Computed properties of Sc3InBi2O4 (Amm2)

This crystal was modelled from Sc2BiO2 (I4/mmm; itself a constructed crystal) by replacing 25% of the Sc by In in an ordered pattern.

How was it computed?
r2SCAN: meta-GGA DFT (our DFT code), gave the structure
PBEsol: plane-wave DFT (our DFT code), relaxed for itself
MACE-MPA-0: machine-learned potential, relaxed for itself

Computing times, on virtual CPUs of a shared AMD EPYC server
Method | k-points | One run
r2SCAN (our DFT code) | 7×7×7 | 2.1 min on 1 CPU
r2SCAN (VASP) | 7×7×7 | not given
PBEsol (our DFT code) | 7×7×7 | 86 s on 1 CPU
r2SCAN (our DFT code, second run) | 7×7×7 | 70 s on 1 CPU
HSE06 (our DFT code) | 7×7×7 | 70 s on 8 CPUs
MACE-MPA-0 | n/a | under 1 s on 1 CPU
One run is the wall time to compute the 10-atom cell from scratch, at fixed geometry with those k-points, plus any analysis of its bands, orbitals and charges, which differs between methods.

A machine-learned potential finds that this structure, once disturbed, distorts and gains at least 13 meV per atom. The density of states is a broadened average over interpolated bands, and can be 20% or more from the value at the Fermi level itself.

Where are the atoms?
The crystal is orthorhombic, Amm2 (No. 38), with a = 5.225 Å, b = 5.220 Å, c = 13.067 Å. Its sites are O 8f (0.253, 0.248, 0.2532); In 2a (0, 0, 0.6540); Sc 2b (1/2, 0, 0.1811), 2b (1/2, 0, 0.8239), 2a (0, 0, 0.3214); Bi 2a (0, 0, 0.0034), 2b (1/2, 0, 0.5036).

What does the calculation predict?
Formation energy (eV/atom): r2SCAN gives −2.336, PBEsol gives −2.196, MACE-MPA-0 gives −2.193
Volume per atom (Å³): r2SCAN gives 17.82, PBEsol gives 17.46, MACE-MPA-0 gives 18.33
Bulk modulus (GPa): PBEsol gives 70
Density of states within 0.4 eV of E_F (states/eV per atom): r2SCAN gives 0.14, PBEsol gives 0.15
Shear modulus (GPa): PBEsol gives 28
Debye temperature from elasticity (K): PBEsol gives 257

It has no band gap in r2SCAN. It has none in HSE06 either.

What is known of its stability?
At 0 K, PBEsol finds no imaginary vibration at the zone centre, though MACE-MPA-0 finds it unstable, with imaginary vibration at the zone centre (down to 53i cm⁻¹).